Relaxed structures from a DFT study of S substituting for Al at the Σ5 (310)[001] symmetric tilt grain boundary in CsCl-type RuAl

They can include metastable forms and reference structures, such as a clean host or a free molecule. Learned potentials proposed many of the starting structures, and made any amorphous part.

A periodic cell (Al77Ru78S), relaxed in r2SCAN with the first 24 atoms held:
156
Lattice="8.9491 0 0 0 9.4332 0 0 0 25.0331" pbc="T T T"
Ru 1.492 8.683 0.612
Ru 4.475 8.683 0.612
Ru 7.458 8.683 0.612
Al 0 4.099 0.861
Al 2.983 4.099 0.861
Al 5.966 4.099 0.861
Ru 1.492 5.923 1.692
Ru 4.475 5.923 1.692
Ru 7.458 5.923 1.692
Al 0 0.98 1.961
Al 2.983 0.98 1.961
Al 5.966 0.98 1.961
Al 0 8.631 23.527
Al 2.983 8.631 23.527
Al 5.966 8.631 23.527
Ru 1.492 3.82 23.87
Ru 4.475 3.82 23.87
Ru 7.458 3.82 23.87
Al 0 1.786 24.472
Al 2.983 1.786 24.472
Al 5.966 1.786 24.472
Ru 0 6.539 24.729
Ru 2.983 6.539 24.729
Ru 5.966 6.539 24.729
Ru 1.492 2.965 2.546
Ru 4.475 2.966 2.548
Ru 7.458 2.964 2.546
Al 0 7.753 2.639
Al 2.982 7.753 2.637
Al 5.968 7.753 2.637
Al 0.001 4.821 3.625
Al 2.98 4.82 3.626
Al 5.969 4.82 3.626
Ru 1.492 0.112 3.69
Ru 4.475 0.109 3.687
Ru 7.457 0.113 3.691
Al 0.001 2.043 4.54
Al 2.986 2.043 4.539
Al 5.965 2.043 4.539
Ru 1.491 6.729 4.498
Ru 4.475 6.727 4.491
Ru 7.458 6.73 4.498
Ru 1.49 3.887 5.495
Ru 4.475 3.889 5.491
Ru 7.461 3.887 5.494
Al 0.001 8.569 5.553
Al 2.984 8.57 5.553
Al 5.966 8.57 5.553
Ru 1.499 1.07 6.439
Ru 4.476 1.062 6.44
Ru 7.454 1.069 6.439
Al 0.001 5.813 6.384
Al 2.985 5.809 6.377
Al 5.967 5.809 6.377
Al 0.002 2.909 7.407
Al 2.983 2.918 7.392
Al 5.969 2.918 7.392
Ru 1.5 7.646 7.429
Ru 4.476 7.646 7.414
Ru 7.452 7.646 7.429
Al 0.002 0.106 8.218
Al 2.974 0.136 8.307
Al 5.979 0.137 8.306
Ru 1.492 4.84 8.254
Ru 7.461 4.84 8.254
Ru 4.476 4.852 8.25
Ru 4.477 2.016 9.339
Al 2.961 6.641 9.299
Al 5.991 6.641 9.298
Al 0.002 6.677 9.3
Ru 1.439 1.982 9.441
Ru 7.514 1.981 9.441
Al 0.002 4.045 10.025
Al 2.982 3.971 10.015
Al 5.971 3.971 10.014
Ru 4.477 8.479 10.171
Ru 1.431 8.619 10.276
Ru 7.522 8.618 10.275
S 0.002 0.857 10.948
Al 3.082 0.827 11.025
Al 5.872 0.827 11.025
Ru 4.477 5.641 11.34
Ru 1.497 5.674 11.333
Ru 7.456 5.673 11.332
Al 2.979 7.676 11.968
Al 5.975 7.676 11.968
Ru -0.001 2.774 12.102
Al 0.001 7.617 12.05
Ru 3.052 2.899 12.199
Ru 5.897 2.9 12.198
Ru 1.481 0.622 13.066
Ru 7.475 0.614 13.065
Ru 4.477 0.731 13.164
Al 0.002 5.257 13.343
Al 2.988 5.3 13.363
Al 5.965 5.301 13.363
Ru 1.486 3.449 14.17
Ru 7.465 3.45 14.169
Ru 4.476 3.473 14.255
Al 0.003 8.414 14.501
Al 2.986 8.411 14.49
Al 5.966 8.409 14.49
Ru 1.487 6.431 15.031
Ru 4.476 6.433 15.048
Ru 7.466 6.431 15.032
Al 0.001 1.643 15.13
Al 2.968 1.64 15.141
Al 5.985 1.639 15.14
Al 0.002 4.579 16.112
Al 2.967 4.591 16.126
Al 5.985 4.591 16.127
Ru 1.493 9.297 16.204
Ru 4.476 9.302 16.207
Ru 7.46 9.297 16.203
Ru 1.494 2.683 16.994
Ru 4.476 2.686 16.997
Ru 7.459 2.683 16.994
Al 0.002 7.364 17.05
Al 2.983 7.365 17.049
Al 5.969 7.365 17.05
Ru 1.49 5.53 17.994
Ru 4.476 5.53 17.995
Ru 7.462 5.53 17.994
Al 0.001 0.86 18.064
Al 2.983 0.858 18.067
Al 5.969 0.858 18.067
Al 0.001 3.614 18.879
Al 2.982 3.616 18.881
Al 5.968 3.616 18.881
Ru 1.493 8.369 18.941
Ru 4.475 8.367 18.942
Ru 7.458 8.369 18.941
Ru 1.492 1.792 19.924
Ru 4.475 1.793 19.925
Ru 7.458 1.792 19.924
Al 0.001 6.525 19.902
Al 2.983 6.523 19.901
Al 5.967 6.523 19.901
Ru 1.491 4.596 20.754
Ru 4.475 4.595 20.755
Ru 7.458 4.596 20.754
Al 0 9.303 20.813
Al 2.983 9.303 20.813
Al 5.967 9.303 20.814
Al 0 2.819 21.814
Al 2.983 2.819 21.814
Al 5.967 2.819 21.814
Ru 1.492 7.441 21.866
Ru 4.475 7.44 21.867
Ru 7.458 7.441 21.866
Al 0 5.481 22.528
Al 2.983 5.481 22.528
Al 5.967 5.481 22.528
Ru 1.492 0.949 22.698
Ru 4.475 0.949 22.697
Ru 7.458 0.949 22.698

A periodic cell (Al77Ru78S), relaxed in r2SCAN with the first 24 atoms held:
156
Lattice="8.9491 0 0 0 9.4332 0 0 0 25.0331" pbc="T T T"
Ru 1.492 8.683 0.612
Ru 4.475 8.683 0.612
Ru 7.458 8.683 0.612
Al 0 4.099 0.861
Al 2.983 4.099 0.861
Al 5.966 4.099 0.861
Ru 1.492 5.923 1.692
Ru 4.475 5.923 1.692
Ru 7.458 5.923 1.692
Al 0 0.98 1.961
Al 2.983 0.98 1.961
Al 5.966 0.98 1.961
Al 0 8.631 23.527
Al 2.983 8.631 23.527
Al 5.966 8.631 23.527
Ru 1.492 3.82 23.87
Ru 4.475 3.82 23.87
Ru 7.458 3.82 23.87
Al 0 1.786 24.472
Al 2.983 1.786 24.472
Al 5.966 1.786 24.472
Ru 0 6.539 24.729
Ru 2.983 6.539 24.729
Ru 5.966 6.539 24.729
Ru 4.475 2.957 2.544
Ru 1.492 2.961 2.551
Ru 7.458 2.961 2.551
Al 0.001 7.748 2.637
Al 2.982 7.746 2.639
Al 5.968 7.747 2.639
Al 0.001 4.807 3.626
Al 2.986 4.806 3.624
Al 5.964 4.806 3.623
Ru 1.492 0.1 3.687
Ru 4.475 0.098 3.683
Ru 7.458 0.1 3.687
Al 0.001 2.023 4.541
Al 2.985 2.022 4.544
Al 5.966 2.022 4.544
Ru 1.488 6.708 4.495
Ru 4.475 6.707 4.491
Ru 7.461 6.707 4.494
Ru 1.496 3.869 5.496
Ru 4.475 3.863 5.495
Ru 7.454 3.869 5.496
Al 0.001 8.542 5.549
Al 2.99 8.545 5.544
Al 5.96 8.545 5.544
Ru 1.498 1.022 6.443
Ru 4.476 1.037 6.439
Ru 7.454 1.022 6.444
Al 0.001 5.765 6.395
Al 2.971 5.778 6.375
Al 5.98 5.778 6.375
Al 0.001 2.848 7.299
Al 2.972 2.882 7.394
Al 5.98 2.882 7.394
Ru 1.499 7.599 7.398
Ru 4.476 7.608 7.407
Ru 7.453 7.599 7.398
Ru 4.476 4.82 8.225
Al 0.002 0.103 8.308
Al 2.978 0.095 8.301
Al 5.974 0.095 8.301
Ru 1.432 4.761 8.363
Ru 7.52 4.761 8.363
Al 0.001 6.689 9.249
Ru 4.477 1.95 9.337
Al 2.978 6.602 9.281
Al 5.974 6.602 9.282
Ru 1.441 2.031 9.415
Ru 7.511 2.03 9.415
S 0.001 3.893 9.927
Al 3.083 3.928 10.02
Al 5.87 3.929 10.02
Ru 1.497 8.483 10.189
Ru 4.476 8.468 10.187
Ru 7.456 8.483 10.189
Al 2.991 0.796 11.021
Al 5.963 0.796 11.021
Al 0.002 0.746 11.087
Ru 1.461 5.546 11.281
Ru 7.491 5.546 11.281
Ru 4.476 5.629 11.351
Al 0.002 7.59 11.939
Ru 0.002 2.996 12.005
Al 2.969 7.627 11.951
Al 5.984 7.627 11.951
Ru 3.027 2.904 12.206
Ru 5.921 2.903 12.205
Ru 1.503 0.795 13.136
Ru 4.477 0.785 13.148
Ru 7.451 0.796 13.136
Al 2.948 5.348 13.363
Al 6.004 5.348 13.363
Al 0.003 5.354 13.388
Ru 1.477 3.518 14.169
Ru 4.476 3.539 14.214
Ru 7.474 3.518 14.168
Al 0.002 8.479 14.458
Al 2.973 8.479 14.463
Al 5.98 8.479 14.463
Ru 4.477 6.495 15.021
Al 0.002 1.706 15.146
Ru 1.489 6.503 15.072
Ru 7.465 6.503 15.072
Al 2.977 1.71 15.152
Al 5.976 1.71 15.152
Al 0.002 4.632 16.123
Al 2.971 4.64 16.117
Al 5.982 4.64 16.117
Ru 1.492 9.347 16.201
Ru 4.477 9.348 16.189
Ru 7.461 9.347 16.201
Ru 1.494 2.733 17.001
Ru 4.476 2.738 16.997
Ru 7.459 2.733 17.001
Al 2.99 7.415 17.044
Al 5.962 7.415 17.043
Al 0.002 7.418 17.053
Ru 1.493 5.571 18.002
Ru 4.476 5.569 17.99
Ru 7.459 5.571 18.002
Al 0.002 0.895 18.061
Al 2.987 0.893 18.058
Al 5.966 0.893 18.058
Al 0.001 3.648 18.884
Al 2.985 3.651 18.883
Al 5.966 3.65 18.883
Ru 1.494 8.4 18.941
Ru 4.475 8.401 18.939
Ru 7.457 8.4 18.941
Ru 1.494 1.816 19.923
Ru 4.475 1.818 19.922
Ru 7.457 1.817 19.923
Al 2.987 6.548 19.901
Al 5.964 6.548 19.901
Al 0.001 6.551 19.905
Ru 1.492 4.614 20.755
Ru 4.475 4.614 20.755
Ru 7.458 4.614 20.755
Al 0 9.324 20.813
Al 2.984 9.324 20.814
Al 5.966 9.324 20.814
Al 0 2.829 21.814
Al 2.984 2.83 21.815
Al 5.966 2.83 21.815
Ru 1.492 7.453 21.863
Ru 4.475 7.453 21.864
Ru 7.458 7.454 21.863
Al 0 5.491 22.529
Al 2.983 5.491 22.529
Al 5.967 5.491 22.529
Ru 1.492 0.955 22.697
Ru 4.475 0.955 22.697
Ru 7.458 0.955 22.697

A periodic cell (Al77Ru78S), relaxed in r2SCAN with the first 24 atoms held:
156
Lattice="8.9491 0 0 0 9.4332 0 0 0 25.0331" pbc="T T T"
Ru 1.492 8.683 0.612
Ru 4.475 8.683 0.612
Ru 7.458 8.683 0.612
Al 0 4.099 0.861
Al 2.983 4.099 0.861
Al 5.966 4.099 0.861
Ru 1.492 5.923 1.692
Ru 4.475 5.923 1.692
Ru 7.458 5.923 1.692
Al 0 0.98 1.961
Al 2.983 0.98 1.961
Al 5.966 0.98 1.961
Al 0 8.631 23.527
Al 2.983 8.631 23.527
Al 5.966 8.631 23.527
Ru 1.492 3.82 23.87
Ru 4.475 3.82 23.87
Ru 7.458 3.82 23.87
Al 0 1.786 24.472
Al 2.983 1.786 24.472
Al 5.966 1.786 24.472
Ru 0 6.539 24.729
Ru 2.983 6.539 24.729
Ru 5.966 6.539 24.729
Ru 1.492 2.956 2.542
Ru 4.475 2.956 2.543
Ru 7.458 2.956 2.541
Al 0 7.747 2.633
Al 2.983 7.748 2.632
Al 5.967 7.748 2.632
Al 0.001 4.805 3.621
Al 2.983 4.804 3.621
Al 5.968 4.803 3.621
Ru 1.491 0.098 3.683
Ru 4.475 0.098 3.682
Ru 7.458 0.097 3.683
Al 0.001 2.021 4.538
Al 2.982 2.019 4.541
Al 5.969 2.019 4.541
Ru 1.492 6.711 4.487
Ru 4.475 6.709 4.483
Ru 7.457 6.711 4.487
Ru 1.492 3.859 5.484
Ru 4.476 3.86 5.484
Ru 7.459 3.859 5.484
Al 0.001 8.543 5.545
Al 2.987 8.546 5.539
Al 5.964 8.546 5.539
Ru 1.489 1.024 6.435
Ru 4.476 1.025 6.432
Ru 7.463 1.024 6.435
Al 0.001 5.785 6.362
Al 2.984 5.782 6.362
Al 5.968 5.782 6.362
Al 0.002 2.864 7.388
Al 2.987 2.863 7.387
Al 5.965 2.863 7.387
Ru 1.504 7.622 7.405
Ru 4.476 7.61 7.4
Ru 7.449 7.622 7.405
Ru 1.498 4.793 8.227
Ru 4.477 4.807 8.226
Ru 7.456 4.793 8.227
Al 0.002 0.077 8.325
Al 2.978 0.096 8.304
Al 5.975 0.097 8.304
Al 0.002 6.581 9.165
Al 2.987 6.598 9.275
Al 5.966 6.598 9.276
Ru 1.488 1.939 9.359
Ru 7.466 1.939 9.359
Ru 4.477 1.954 9.361
Al 0.002 3.916 9.995
Al 2.988 3.912 9.982
Al 5.966 3.912 9.982
Ru 4.477 8.483 10.17
Ru 1.455 8.414 10.292
Ru 7.499 8.415 10.293
Al 2.974 0.799 11.043
Al 5.981 0.799 11.043
Al 0.003 0.821 11.09
Ru 1.486 5.617 11.316
Ru 4.477 5.58 11.33
Ru 7.467 5.617 11.316
S 0.003 7.382 11.749
Al 3.076 7.631 11.98
Al 5.877 7.632 11.98
Ru 3.004 2.945 12.208
Ru 5.947 2.945 12.208
Ru 0 2.952 12.237
Ru 4.478 0.806 13.152
Ru 1.518 0.904 13.177
Ru 7.436 0.905 13.177
Al 0.002 5.441 13.434
Al 2.966 5.388 13.394
Al 5.988 5.388 13.394
Ru 1.494 3.572 14.219
Ru 4.476 3.564 14.217
Ru 7.458 3.572 14.219
Al 0.001 8.403 14.212
Al 2.964 8.485 14.46
Al 5.99 8.484 14.46
Ru 1.504 6.506 15.13
Ru 4.477 6.514 15.087
Ru 7.45 6.506 15.131
Al 0.002 1.721 15.152
Al 2.986 1.724 15.17
Al 5.967 1.724 15.17
Al 0.002 4.648 16.158
Al 2.991 4.648 16.154
Al 5.962 4.648 16.154
Ru 1.457 9.341 16.157
Ru 7.497 9.342 16.157
Ru 4.477 9.353 16.186
Ru 1.492 2.739 17.012
Ru 4.476 2.737 17.015
Ru 7.461 2.739 17.012
Al 0.002 7.432 17.058
Al 2.984 7.444 17.069
Al 5.969 7.444 17.069
Al 2.969 0.881 18.038
Al 5.983 0.881 18.038
Ru 1.494 5.578 18.027
Ru 4.476 5.583 18.017
Ru 7.458 5.577 18.027
Al 0.001 0.888 18.053
Al 0.001 3.651 18.896
Al 2.986 3.651 18.894
Al 5.965 3.651 18.894
Ru 1.489 8.407 18.949
Ru 7.461 8.407 18.949
Ru 4.475 8.413 18.95
Ru 1.493 1.816 19.921
Ru 4.475 1.811 19.915
Ru 7.457 1.816 19.921
Al 0 6.555 19.916
Al 2.986 6.558 19.914
Al 5.965 6.558 19.914
Ru 1.492 4.615 20.764
Ru 4.475 4.616 20.762
Ru 7.457 4.614 20.764
Al 0 9.329 20.82
Al 2.982 9.329 20.82
Al 5.968 9.329 20.82
Al 0 2.828 21.815
Al 2.986 2.827 21.812
Al 5.964 2.827 21.812
Ru 1.491 7.453 21.869
Ru 4.475 7.454 21.869
Ru 7.458 7.453 21.869
Al 0 5.49 22.534
Al 2.984 5.49 22.534
Al 5.966 5.49 22.534
Ru 1.492 0.956 22.699
Ru 4.475 0.955 22.699
Ru 7.458 0.956 22.699

A periodic cell (Al77Ru78S), relaxed in r2SCAN with the first 24 atoms held:
156
Lattice="8.9491 0 0 0 9.4332 0 0 0 25.0331" pbc="T T T"
Ru 1.492 8.683 0.612
Ru 4.475 8.683 0.612
Ru 7.458 8.683 0.612
Al 0 4.099 0.861
Al 2.983 4.099 0.861
Al 5.966 4.099 0.861
Ru 1.492 5.923 1.692
Ru 4.475 5.923 1.692
Ru 7.458 5.923 1.692
Al 0 0.98 1.961
Al 2.983 0.98 1.961
Al 5.966 0.98 1.961
Al 0 8.631 23.527
Al 2.983 8.631 23.527
Al 5.966 8.631 23.527
Ru 1.492 3.82 23.87
Ru 4.475 3.82 23.87
Ru 7.458 3.82 23.87
Al 0 1.786 24.472
Al 2.983 1.786 24.472
Al 5.966 1.786 24.472
Ru 0 6.539 24.729
Ru 2.983 6.539 24.729
Ru 5.966 6.539 24.729
Ru 1.492 2.96 2.546
Ru 4.475 2.96 2.546
Ru 7.457 2.96 2.546
Al 0 7.751 2.634
Al 2.983 7.751 2.634
Al 5.966 7.751 2.634
Al 0 4.81 3.624
Al 2.983 4.81 3.624
Al 5.966 4.811 3.624
Ru 1.491 0.104 3.688
Ru 4.475 0.104 3.688
Ru 7.458 0.104 3.688
Al 0.001 2.033 4.541
Al 2.984 2.032 4.543
Al 5.966 2.032 4.543
Ru 1.491 6.719 4.489
Ru 4.474 6.719 4.489
Ru 7.458 6.719 4.489
Ru 1.492 3.875 5.493
Ru 4.475 3.874 5.493
Ru 7.458 3.875 5.493
Al 0 8.556 5.552
Al 2.982 8.556 5.551
Al 5.967 8.556 5.551
Ru 1.491 1.044 6.437
Ru 4.476 1.042 6.438
Ru 7.46 1.044 6.437
Al 0.001 5.798 6.372
Al 2.985 5.799 6.372
Al 5.966 5.799 6.372
Al 0.002 2.892 7.397
Al 2.985 2.891 7.397
Al 5.967 2.891 7.397
Ru 1.491 7.629 7.415
Ru 4.476 7.63 7.413
Ru 7.46 7.629 7.415
Ru 1.493 4.829 8.242
Ru 4.476 4.827 8.242
Ru 7.46 4.829 8.242
Al 0.002 0.116 8.314
Al 2.976 0.117 8.312
Al 5.977 0.118 8.312
Al 0.001 6.614 9.303
Al 2.982 6.615 9.296
Al 5.97 6.615 9.296
Ru 1.491 1.988 9.366
Ru 4.477 1.982 9.359
Ru 7.463 1.989 9.366
Al 2.981 3.947 10.011
Al 5.972 3.947 10.011
Al 0.002 3.956 10.015
Ru 1.483 8.48 10.214
Ru 4.476 8.493 10.182
Ru 7.471 8.48 10.214
Al 0.003 0.808 11.03
Al 2.973 0.807 11.029
Al 5.981 0.807 11.029
Ru 4.476 5.593 11.34
Ru 1.492 5.631 11.354
Ru 7.46 5.631 11.353
Al 3.003 7.63 11.932
Al 5.95 7.631 11.933
Al 0.002 7.638 12.015
Ru 0 2.907 12.21
Ru 2.948 2.906 12.216
Ru 6.001 2.905 12.216
Ru 4.477 0.775 13.136
Ru 1.488 0.815 13.179
Ru 7.466 0.812 13.18
Al 0.001 5.273 13.349
Al 2.983 5.362 13.388
Al 5.969 5.361 13.387
Ru 1.505 3.533 14.229
Ru 4.475 3.53 14.199
Ru 7.446 3.532 14.229
Al 3.087 8.44 14.441
Al 5.864 8.44 14.441
S 0 8.374 14.5
Ru 1.455 6.538 15.024
Ru 7.497 6.537 15.024
Ru 4.476 6.449 15.109
Al 2.992 1.698 15.173
Al 5.959 1.698 15.173
Al 0.001 1.774 15.186
Ru 1.433 9.278 16.047
Ru 7.517 9.279 16.047
Al 0.001 4.625 16.149
Al 2.975 4.612 16.15
Al 5.976 4.611 16.15
Ru 4.476 9.33 16.213
Ru 1.496 2.7 17.023
Ru 4.476 2.712 17.016
Ru 7.455 2.7 17.022
Al 0.001 7.382 17.145
Al 2.968 7.412 17.061
Al 5.983 7.412 17.061
Al 0 0.851 18.028
Ru 1.497 5.552 18.002
Ru 4.476 5.565 18.007
Ru 7.454 5.552 18.001
Al 2.97 0.868 18.05
Al 5.981 0.868 18.051
Al 0.001 3.636 18.892
Al 2.987 3.637 18.896
Al 5.963 3.637 18.896
Ru 1.497 8.398 18.938
Ru 4.475 8.39 18.946
Ru 7.453 8.398 18.938
Ru 1.486 1.801 19.916
Ru 4.475 1.801 19.918
Ru 7.463 1.801 19.916
Al 0 6.542 19.907
Al 2.984 6.541 19.907
Al 5.966 6.541 19.907
Ru 1.492 4.608 20.76
Ru 4.475 4.607 20.763
Ru 7.458 4.608 20.76
Al 0 9.319 20.815
Al 2.985 9.32 20.818
Al 5.965 9.32 20.818
Al 0.001 2.824 21.813
Al 2.981 2.822 21.808
Al 5.968 2.822 21.809
Ru 4.475 7.448 21.869
Ru 1.492 7.453 21.86
Ru 7.458 7.453 21.86
Al 0 5.49 22.529
Al 2.981 5.488 22.531
Al 5.969 5.488 22.531
Ru 1.492 0.953 22.699
Ru 4.475 0.954 22.699
Ru 7.458 0.953 22.699

A periodic cell (Al77Ru78S), relaxed in r2SCAN with the first 24 atoms held:
156
Lattice="8.9491 0 0 0 9.4332 0 0 0 25.0331" pbc="T T T"
Ru 1.492 8.683 0.612
Ru 4.475 8.683 0.612
Ru 7.458 8.683 0.612
Al 0 4.099 0.861
Al 2.983 4.099 0.861
Al 5.966 4.099 0.861
Ru 1.492 5.923 1.692
Ru 4.475 5.923 1.692
Ru 7.458 5.923 1.692
Al 0 0.98 1.961
Al 2.983 0.98 1.961
Al 5.966 0.98 1.961
Al 0 8.631 23.527
Al 2.983 8.631 23.527
Al 5.966 8.631 23.527
Ru 1.492 3.82 23.87
Ru 4.475 3.82 23.87
Ru 7.458 3.82 23.87
Al 0 1.786 24.472
Al 2.983 1.786 24.472
Al 5.966 1.786 24.472
Ru 0 6.539 24.729
Ru 2.983 6.539 24.729
Ru 5.966 6.539 24.729
Ru 1.491 2.961 2.548
Ru 4.475 2.959 2.542
Ru 7.458 2.961 2.548
Al 0 7.75 2.633
Al 2.983 7.751 2.633
Al 5.967 7.751 2.633
Al 0 4.808 3.627
Al 2.984 4.808 3.624
Al 5.966 4.808 3.624
Ru 1.491 0.103 3.685
Ru 4.475 0.103 3.688
Ru 7.458 0.102 3.685
Al 0.001 2.031 4.543
Al 2.982 2.031 4.54
Al 5.968 2.031 4.54
Ru 1.492 6.716 4.488
Ru 4.475 6.717 4.486
Ru 7.457 6.716 4.488
Ru 1.494 3.874 5.497
Ru 4.475 3.87 5.489
Ru 7.456 3.874 5.497
Al 0.001 8.552 5.549
Al 2.979 8.553 5.547
Al 5.971 8.553 5.547
Ru 1.495 1.04 6.434
Ru 4.476 1.041 6.434
Ru 7.457 1.04 6.434
Al 0.001 5.795 6.371
Al 2.986 5.794 6.371
Al 5.965 5.794 6.371
Al 0.002 2.886 7.388
Al 2.987 2.885 7.399
Al 5.965 2.885 7.399
Ru 1.492 7.62 7.414
Ru 4.476 7.629 7.398
Ru 7.46 7.62 7.414
Ru 4.477 4.814 8.241
Al 0.002 0.103 8.297
Al 2.992 0.111 8.307
Al 5.961 0.112 8.307
Ru 1.492 4.83 8.254
Ru 7.461 4.83 8.254
Ru 1.491 1.969 9.344
Ru 7.463 1.969 9.345
Al 0.002 6.602 9.314
Al 2.994 6.614 9.275
Al 5.958 6.614 9.275
Ru 4.477 1.994 9.391
Al 0.003 3.931 9.983
Al 2.963 3.948 10.018
Al 5.991 3.948 10.018
Ru 1.493 8.456 10.197
Ru 4.477 8.476 10.19
Ru 7.461 8.456 10.197
Al 0.003 0.785 10.997
Al 2.976 0.791 11.024
Al 5.978 0.791 11.023
Ru 4.477 5.622 11.265
Ru 1.437 5.574 11.526
Ru 7.518 5.572 11.527
Al 2.997 7.635 11.962
Al 5.957 7.635 11.961
Al 0.002 7.691 11.987
Ru 8.946 2.861 12.134
Ru 3.061 2.893 12.205
Ru 5.892 2.892 12.205
Ru 4.477 0.711 13.146
Ru 1.486 0.793 13.143
Ru 7.468 0.791 13.143
S 0.002 5.269 13.427
Al 3.139 5.328 13.368
Al 5.814 5.329 13.369
Ru 1.462 3.591 14.145
Ru 7.488 3.59 14.146
Ru 4.476 3.466 14.274
Al 2.982 8.439 14.479
Al 5.971 8.438 14.479
Al 0.002 8.519 14.466
Ru 1.443 6.429 14.896
Ru 7.511 6.428 14.897
Ru 4.476 6.475 15.135
Al 0.002 1.724 15.155
Al 2.963 1.67 15.16
Al 5.99 1.669 15.16
Al 2.972 4.62 16.145
Al 5.98 4.62 16.146
Al 0.002 4.589 16.213
Ru 1.49 9.313 16.193
Ru 4.476 9.321 16.203
Ru 7.463 9.312 16.193
Ru 1.502 2.711 17.001
Ru 4.476 2.709 17.015
Ru 7.451 2.711 17.001
Al 0.002 7.388 17.029
Al 2.978 7.407 17.071
Al 5.974 7.407 17.072
Ru 1.494 5.564 17.994
Ru 4.476 5.556 18.012
Ru 7.458 5.564 17.994
Al 0.001 0.877 18.056
Al 2.983 0.87 18.066
Al 5.969 0.87 18.066
Al 0.001 3.634 18.89
Al 2.983 3.636 18.89
Al 5.967 3.637 18.89
Ru 1.486 8.384 18.944
Ru 7.464 8.384 18.944
Ru 4.475 8.389 18.956
Ru 1.492 1.806 19.92
Ru 4.475 1.805 19.93
Ru 7.458 1.806 19.92
Al 0.001 6.54 19.908
Al 2.983 6.541 19.91
Al 5.968 6.541 19.91
Ru 1.492 4.611 20.756
Ru 4.475 4.604 20.763
Ru 7.458 4.61 20.756
Al 0 9.318 20.817
Al 2.978 9.316 20.817
Al 5.973 9.316 20.817
Al 0.001 2.825 21.811
Al 2.979 2.825 21.815
Al 5.971 2.825 21.815
Ru 1.492 7.448 21.87
Ru 4.475 7.449 21.869
Ru 7.458 7.448 21.87
Al 0.001 5.486 22.53
Al 2.982 5.486 22.531
Al 5.968 5.486 22.531
Ru 1.491 0.953 22.698
Ru 4.475 0.953 22.698
Ru 7.458 0.953 22.698
